Relaxed structures from a DFT study of HNiPr2 adsorbed on bare Cu(111)

They can include metastable forms and reference structures, such as a clean host or a free molecule. Learned potentials proposed many of the starting structures, and made any amorphous part.

The free adsorbate (C6H15N), relaxed in r2SCAN+rVV10:
22
C6H15N
C -1.406 0.803 1.284
C -1.154 0.456 -0.184
C -2.429 -0.04 -0.848
N -0.112 -0.549 -0.404
C 1.199 -0.308 0.197
C 2.074 -1.522 -0.081
C 1.826 0.954 -0.379
H -2.203 1.544 1.374
H -0.517 1.213 1.766
H -1.71 -0.089 1.84
H -0.834 1.366 -0.704
H -3.224 0.704 -0.777
H -2.251 -0.268 -1.899
H -2.785 -0.952 -0.357
H -0.458 -1.448 -0.083
H 1.133 -0.185 1.293
H 3.057 -1.404 0.376
H 1.623 -2.432 0.322
H 2.2 -1.654 -1.157
H 1.262 1.849 -0.114
H 2.84 1.078 0.003
H 1.867 0.885 -1.468

A slab (C6Cu64H15N), relaxed in r2SCAN+rVV10 with the first 32 atoms held:
86
Lattice="10.07 0 0 -5.035 8.7209 0 0 0 27" pbc="T T F"
Cu 0 1.454 5
Cu 2.518 1.454 5
Cu 5.035 1.454 5
Cu 7.553 1.454 5
Cu -1.259 3.634 5
Cu 1.259 3.634 5
Cu 3.776 3.634 5
Cu 6.294 3.634 5
Cu -2.518 5.814 5
Cu 0 5.814 5
Cu 2.518 5.814 5
Cu 5.035 5.814 5
Cu -3.776 7.994 5
Cu -1.259 7.994 5
Cu 1.259 7.994 5
Cu 3.776 7.994 5
Cu 1.259 0.727 7.056
Cu 3.776 0.727 7.056
Cu 6.294 0.727 7.056
Cu 8.811 0.727 7.056
Cu 0 2.907 7.056
Cu 2.518 2.907 7.056
Cu 5.035 2.907 7.056
Cu 7.553 2.907 7.056
Cu -1.259 5.087 7.056
Cu 1.259 5.087 7.056
Cu 3.776 5.087 7.056
Cu 6.294 5.087 7.056
Cu -2.518 7.267 7.056
Cu 0 7.267 7.056
Cu 2.518 7.267 7.056
Cu 5.035 7.267 7.056
Cu 2.482 0.022 9.091
Cu 5 0.023 9.095
Cu 7.515 0.019 9.086
Cu 10.032 0.045 9.132
Cu 1.2 2.19 9.139
Cu 3.737 2.201 9.095
Cu 6.255 2.205 9.083
Cu 8.793 2.189 9.13
Cu -0.035 4.382 9.09
Cu 2.483 4.381 9.091
Cu 4.996 4.381 9.091
Cu 7.511 4.38 9.084
Cu -1.297 6.56 9.091
Cu 1.223 6.563 9.097
Cu 3.741 6.561 9.09
Cu 6.254 6.562 9.087
Cu 2.49 1.478 11.118
Cu 4.99 1.481 11.131
Cu 7.476 1.47 11.091
Cu -1.319 3.685 11.087
Cu 1.224 3.68 11.109
Cu 3.733 3.662 11.129
Cu 6.242 3.659 11.121
Cu -2.566 5.842 11.124
Cu -0.046 5.849 11.123
Cu 2.473 5.842 11.131
Cu 4.989 5.835 11.121
Cu -3.813 8.004 11.102
Cu -1.296 8.014 11.118
Cu 1.21 8.02 11.137
Cu 3.715 8.008 11.103
Cu -0.03 1.481 11.358
H -1.315 3.355 13.15
H 2.177 0.322 13.328
H 8.807 1.007 13.399
N -0.395 1.532 13.52
H 5.156 7.576 13.519
H 1.077 3.826 13.633
C -0.83 2.874 14.02
H 2.242 1.899 14.121
C 1.913 0.868 14.243
C 0.331 3.754 14.432
C 0.421 0.756 14.507
C 5.007 8.025 14.509
H -0.037 4.763 14.625
H 7.318 2.179 14.73
H 3.949 7.929 14.767
H 2.476 0.419 15.065
C 8.169 2.759 15.096
H 5.592 7.446 15.225
H 0.823 3.392 15.339
H 7.804 3.754 15.359
H 0.217 1.175 15.5
H 8.546 2.291 16.008

A slab (C6Cu64H15N), relaxed in r2SCAN+rVV10 with the first 32 atoms held:
86
Lattice="10.07 0 0 -5.035 8.7209 0 0 0 27" pbc="T T F"
Cu 0 1.454 5
Cu 2.518 1.454 5
Cu 5.035 1.454 5
Cu 7.553 1.454 5
Cu -1.259 3.634 5
Cu 1.259 3.634 5
Cu 3.776 3.634 5
Cu 6.294 3.634 5
Cu -2.518 5.814 5
Cu 0 5.814 5
Cu 2.518 5.814 5
Cu 5.035 5.814 5
Cu -3.776 7.994 5
Cu -1.259 7.994 5
Cu 1.259 7.994 5
Cu 3.776 7.994 5
Cu 1.259 0.727 7.056
Cu 3.776 0.727 7.056
Cu 6.294 0.727 7.056
Cu 8.811 0.727 7.056
Cu 0 2.907 7.056
Cu 2.518 2.907 7.056
Cu 5.035 2.907 7.056
Cu 7.553 2.907 7.056
Cu -1.259 5.087 7.056
Cu 1.259 5.087 7.056
Cu 3.776 5.087 7.056
Cu 6.294 5.087 7.056
Cu -2.518 7.267 7.056
Cu 0 7.267 7.056
Cu 2.518 7.267 7.056
Cu 5.035 7.267 7.056
Cu 2.475 0.021 9.083
Cu 4.997 0.023 9.086
Cu 7.519 0.02 9.086
Cu 10.035 0.019 9.089
Cu 1.22 2.203 9.094
Cu 3.738 2.2 9.094
Cu 6.256 2.2 9.096
Cu 8.778 2.202 9.09
Cu -0.038 4.406 9.137
Cu 2.482 4.379 9.091
Cu 4.997 4.383 9.094
Cu 7.514 4.383 9.091
Cu -1.276 6.55 9.131
Cu 1.202 6.55 9.136
Cu 3.738 6.562 9.09
Cu 6.258 6.564 9.089
Cu -0.046 1.471 11.117
Cu 2.47 1.478 11.132
Cu 4.985 1.487 11.131
Cu 7.508 1.482 11.126
Cu -1.32 3.646 11.103
Cu 1.229 3.647 11.116
Cu 3.736 3.655 11.13
Cu 6.239 3.657 11.125
Cu -2.583 5.837 11.107
Cu 2.494 5.829 11.107
Cu 4.991 5.841 11.128
Cu -3.822 8.02 11.129
Cu -1.321 8.047 11.09
Cu 1.219 8.048 11.087
Cu 3.736 8.021 11.118
Cu -0.041 5.828 11.361
H 1.107 7.792 13.15
H -0.256 3.352 13.345
H -1.006 6.773 13.392
H -2.415 4.66 13.543
N -0.17 6.2 13.522
H 2.522 5.808 13.625
C 0.871 7.152 14.021
H 1.227 3.936 14.106
C 0.153 3.822 14.25
C 2.153 6.457 14.427
C -2.055 4.974 14.531
C -0.546 5.144 14.516
H 2.922 7.206 14.62
H -0.555 8.616 14.735
H -2.564 5.905 14.796
H -0.016 3.134 15.082
C 0.326 8.08 15.099
H -2.347 4.205 15.247
H 2.028 5.856 15.331
H 6.117 0.102 15.36
H -0.234 5.502 15.505
H 0.058 7.543 16.012

A slab (C6Cu64H15N), relaxed in r2SCAN+rVV10 with the first 32 atoms held:
86
Lattice="10.07 0 0 -5.035 8.7209 0 0 0 27" pbc="T T F"
Cu 0 1.454 5
Cu 2.518 1.454 5
Cu 5.035 1.454 5
Cu 7.553 1.454 5
Cu -1.259 3.634 5
Cu 1.259 3.634 5
Cu 3.776 3.634 5
Cu 6.294 3.634 5
Cu -2.518 5.814 5
Cu 0 5.814 5
Cu 2.518 5.814 5
Cu 5.035 5.814 5
Cu -3.776 7.994 5
Cu -1.259 7.994 5
Cu 1.259 7.994 5
Cu 3.776 7.994 5
Cu 1.259 0.727 7.056
Cu 3.776 0.727 7.056
Cu 6.294 0.727 7.056
Cu 8.811 0.727 7.056
Cu 0 2.907 7.056
Cu 2.518 2.907 7.056
Cu 5.035 2.907 7.056
Cu 7.553 2.907 7.056
Cu -1.259 5.087 7.056
Cu 1.259 5.087 7.056
Cu 3.776 5.087 7.056
Cu 6.294 5.087 7.056
Cu -2.518 7.267 7.056
Cu 0 7.267 7.056
Cu 2.518 7.267 7.056
Cu 5.035 7.267 7.056
Cu 2.477 0.021 9.094
Cu 4.996 0.021 9.094
Cu 7.518 0.023 9.096
Cu 10.034 0.022 9.097
Cu 1.22 2.198 9.092
Cu 3.738 2.2 9.094
Cu 6.257 2.202 9.099
Cu 8.774 2.2 9.098
Cu -0.039 4.385 9.101
Cu 2.479 4.384 9.101
Cu 4.998 4.382 9.097
Cu 7.515 4.382 9.098
Cu -1.294 6.561 9.102
Cu 1.221 6.561 9.103
Cu 3.737 6.562 9.102
Cu 6.257 6.564 9.093
Cu -0.047 1.48 11.135
Cu 2.468 1.479 11.129
Cu 4.987 1.484 11.129
Cu 7.505 1.483 11.136
Cu 1.209 3.645 11.113
Cu -1.312 3.654 11.126
Cu 3.734 3.653 11.12
Cu 6.247 3.661 11.132
Cu -2.573 5.84 11.126
Cu -0.051 5.839 11.139
Cu 2.474 5.842 11.14
Cu 4.994 5.842 11.124
Cu -3.825 8.021 11.132
Cu -1.313 8.03 11.117
Cu 1.214 8.038 11.111
Cu 3.732 8.027 11.129
H 2.377 5.778 13.145
H 0.054 5.854 13.074
H 0.754 8.029 13.9
H 2.897 3.497 13.954
H 4.332 4.522 14.044
H -0.991 7.898 14.039
H -2.132 5.747 14.16
C 0.005 6.005 14.206
C 2.474 5.604 14.262
H 4.133 6.965 14.35
C -0.046 7.507 14.428
H -1.246 4.252 14.46
C 3.333 4.366 14.457
C -1.268 5.324 14.676
H 2.594 7.744 14.706
H 0.98 4.358 14.825
N 1.15 5.357 14.803
C 3.167 6.83 14.843
H 3.432 4.142 15.523
H 0.022 7.738 15.494
H -1.398 5.463 15.752
H 3.335 6.686 15.913

The free adsorbate (C6H15N), relaxed in r2SCAN+rVV10:
22
C6H15N
C 0.34 2.106 -0.058
C -0.794 1.172 -0.455
C -1.848 1.086 0.654
N -0.279 -0.131 -0.893
C 0.474 -0.922 0.092
C -0.007 -2.366 0.056
C 1.972 -0.853 -0.194
H -0.051 3.102 0.158
H 1.074 2.187 -0.859
H 0.848 1.751 0.842
H -1.279 1.599 -1.34
H -2.254 2.074 0.883
H -2.677 0.442 0.354
H -1.424 0.685 1.578
H -1.061 -0.68 -1.227
H 0.3 -0.535 1.106
H 0.58 -2.995 0.727
H -1.057 -2.441 0.349
H 0.098 -2.769 -0.955
H 2.327 0.177 -0.202
H 2.539 -1.406 0.559
H 2.179 -1.285 -1.175

A slab (C6Cu64H15N), relaxed in rev-vdW-DF2 with the first 32 atoms held:
86
Lattice="10.204 0 0 -5.102 8.8369 0 0 0 27.3591" pbc="T T F"
Cu 0 1.473 5.066
Cu 2.551 1.473 5.066
Cu 5.102 1.473 5.066
Cu 7.653 1.473 5.066
Cu -1.276 3.682 5.066
Cu 1.276 3.682 5.066
Cu 3.826 3.682 5.066
Cu 6.378 3.682 5.066
Cu -2.551 5.891 5.066
Cu 0 5.891 5.066
Cu 2.551 5.891 5.066
Cu 5.102 5.891 5.066
Cu -3.826 8.1 5.066
Cu -1.276 8.1 5.066
Cu 1.276 8.1 5.066
Cu 3.826 8.1 5.066
Cu 1.276 0.737 7.15
Cu 3.826 0.737 7.15
Cu 6.378 0.737 7.15
Cu 8.928 0.737 7.15
Cu 0 2.946 7.15
Cu 2.551 2.946 7.15
Cu 5.102 2.946 7.15
Cu 7.653 2.946 7.15
Cu -1.276 5.155 7.15
Cu 1.276 5.155 7.15
Cu 3.826 5.155 7.15
Cu 6.378 5.155 7.15
Cu -2.551 7.364 7.15
Cu 0 7.364 7.15
Cu 2.552 7.364 7.15
Cu 5.102 7.364 7.15
Cu 2.519 0.021 9.21
Cu 5.07 0.023 9.213
Cu 7.619 0.018 9.206
Cu 3.791 2.23 9.211
Cu 6.34 2.233 9.203
Cu 8.914 2.217 9.249
Cu -0.032 4.439 9.205
Cu 2.522 4.437 9.206
Cu 5.068 4.437 9.212
Cu 7.615 4.437 9.203
Cu -1.31 6.647 9.211
Cu 1.243 6.649 9.214
Cu 3.796 6.647 9.208
Cu 6.342 6.649 9.208
Cu 10.168 0.044 9.253
Cu 1.217 2.214 9.257
Cu 7.582 1.493 11.239
Cu -1.326 3.731 11.235
Cu 1.248 3.721 11.241
Cu 2.527 1.497 11.263
Cu 5.059 1.499 11.283
Cu 3.792 3.707 11.277
Cu 6.337 3.705 11.277
Cu -2.592 5.915 11.274
Cu -0.039 5.923 11.271
Cu 2.51 5.914 11.274
Cu 5.063 5.91 11.27
Cu -3.855 8.111 11.253
Cu -1.307 8.122 11.27
Cu 1.23 8.124 11.28
Cu 3.771 8.111 11.25
Cu -0.032 1.486 11.53
H -0.643 3.652 13.376
H 8.743 1.451 13.549
H -3.68 8.287 13.54
N -0.458 1.611 13.725
H 4.029 7.774 13.706
H 1.755 3.211 13.862
C -0.378 3.015 14.248
H 2.107 0.885 14.339
C 1.386 0.065 14.46
C -0.032 0.563 14.711
C 1.031 3.4 14.672
C 4.071 8.248 14.705
H 1.061 4.476 14.898
H 7.77 3.057 14.965
H 3.056 8.587 14.965
C -1.421 3.291 15.331
H -3.384 8.264 15.294
H 4.373 7.471 15.423
H 1.358 2.856 15.571
H -1.403 4.359 15.598
H -0.056 1.026 15.715
H -1.237 2.714 16.25

A slab (C6Cu64H15N), relaxed in vdW-DF2 with the first 32 atoms held:
86
Lattice="10.6168 0 0 -5.3084 9.1944 0 0 0 28.4661" pbc="T T F"
Cu 0 1.533 5.271
Cu 2.655 1.533 5.271
Cu 5.308 1.533 5.271
Cu 7.963 1.533 5.271
Cu -1.327 3.831 5.271
Cu 1.327 3.831 5.271
Cu 3.981 3.831 5.271
Cu 6.636 3.831 5.271
Cu -2.655 6.13 5.271
Cu 0 6.13 5.271
Cu 2.655 6.13 5.271
Cu 5.308 6.13 5.271
Cu -3.981 8.428 5.271
Cu -1.327 8.428 5.271
Cu 1.327 8.428 5.271
Cu 3.981 8.428 5.271
Cu 1.327 0.766 7.439
Cu 3.981 0.766 7.439
Cu 6.636 0.766 7.439
Cu 9.289 0.766 7.439
Cu 0 3.065 7.439
Cu 2.655 3.065 7.439
Cu 5.308 3.065 7.439
Cu 7.963 3.065 7.439
Cu -1.327 5.363 7.439
Cu 1.327 5.363 7.439
Cu 3.981 5.363 7.439
Cu 6.636 5.363 7.439
Cu -2.655 7.662 7.439
Cu 0 7.662 7.439
Cu 2.655 7.662 7.439
Cu 5.308 7.662 7.439
Cu -0.024 0.041 9.627
Cu 2.634 0.015 9.579
Cu 5.287 0.016 9.585
Cu 7.94 0.012 9.576
Cu 1.279 2.297 9.631
Cu 3.958 2.314 9.581
Cu 6.611 2.317 9.575
Cu 9.286 2.3 9.621
Cu -0.019 4.611 9.576
Cu 2.636 4.609 9.577
Cu 5.286 4.61 9.584
Cu 7.934 4.61 9.573
Cu -1.351 6.909 9.582
Cu 1.305 6.911 9.585
Cu 3.962 6.908 9.578
Cu 6.611 6.91 9.577
Cu 2.651 1.548 11.722
Cu 5.285 1.548 11.748
Cu 7.912 1.54 11.704
Cu 3.967 3.846 11.743
Cu 6.614 3.844 11.741
Cu -1.36 3.871 11.691
Cu 1.321 3.859 11.708
Cu -2.677 6.145 11.74
Cu 2.635 6.143 11.74
Cu 5.29 6.139 11.736
Cu -0.02 6.151 11.736
Cu -3.989 8.427 11.71
Cu -1.34 8.439 11.734
Cu 1.303 8.441 11.746
Cu 3.947 8.427 11.711
Cu -0.006 1.538 12.005
H -0.928 3.636 14.057
H 9.194 1.35 14.243
H -3.617 8.96 14.284
N -0.467 1.645 14.448
H 4.561 8.096 14.473
H 1.513 3.551 14.567
C -0.585 3.075 14.936
H 2.174 1.252 15.105
C 1.574 0.347 15.203
C 0.768 3.665 15.359
C 0.089 0.66 15.46
C 4.55 8.57 15.46
H 0.649 4.733 15.556
H 7.985 2.865 15.669
H 3.51 8.78 15.728
C -1.669 3.244 16.023
H -3.331 8.95 16.03
H 4.95 7.852 16.18
H 1.153 3.197 16.269
H -1.795 4.304 16.26
H 0.008 1.113 16.455
H -1.411 2.723 16.949

The free adsorbate (C6H15N), relaxed in rev-vdW-DF2:
22
C6H15N
C -1.441 0.77 1.317
C -1.163 0.46 -0.161
C -2.43 -0.021 -0.863
N -0.11 -0.537 -0.391
C 1.214 -0.29 0.19
C 2.078 -1.523 -0.06
C 1.849 0.953 -0.431
H -2.235 1.526 1.414
H -0.551 1.158 1.832
H -1.772 -0.139 1.846
H -0.835 1.392 -0.653
H -3.236 0.722 -0.778
H -2.234 -0.212 -1.926
H -2.79 -0.958 -0.407
H -0.448 -1.452 -0.077
H 1.163 -0.132 1.291
H 3.075 -1.398 0.384
H 1.623 -2.423 0.383
H 2.191 -1.695 -1.141
H 1.288 1.867 -0.194
H 2.872 1.086 -0.05
H 1.892 0.848 -1.525

The free adsorbate (C6H15N), relaxed in vdW-DF2:
22
C6H15N
C -1.489 0.721 1.363
C -1.18 0.469 -0.133
C -2.444 0.017 -0.887
N -0.11 -0.533 -0.383
C 1.239 -0.27 0.18
C 2.099 -1.53 -0.024
C 1.883 0.951 -0.505
H -2.275 1.473 1.474
H -0.612 1.077 1.906
H -1.834 -0.201 1.843
H -0.842 1.41 -0.576
H -3.247 0.75 -0.776
H -2.231 -0.114 -1.948
H -2.807 -0.937 -0.49
H -0.434 -1.441 -0.051
H 1.197 -0.066 1.264
H 3.096 -1.388 0.397
H 1.647 -2.396 0.468
H 2.197 -1.755 -1.089
H 1.323 1.868 -0.315
H 2.898 1.101 -0.13
H 1.927 0.795 -1.586
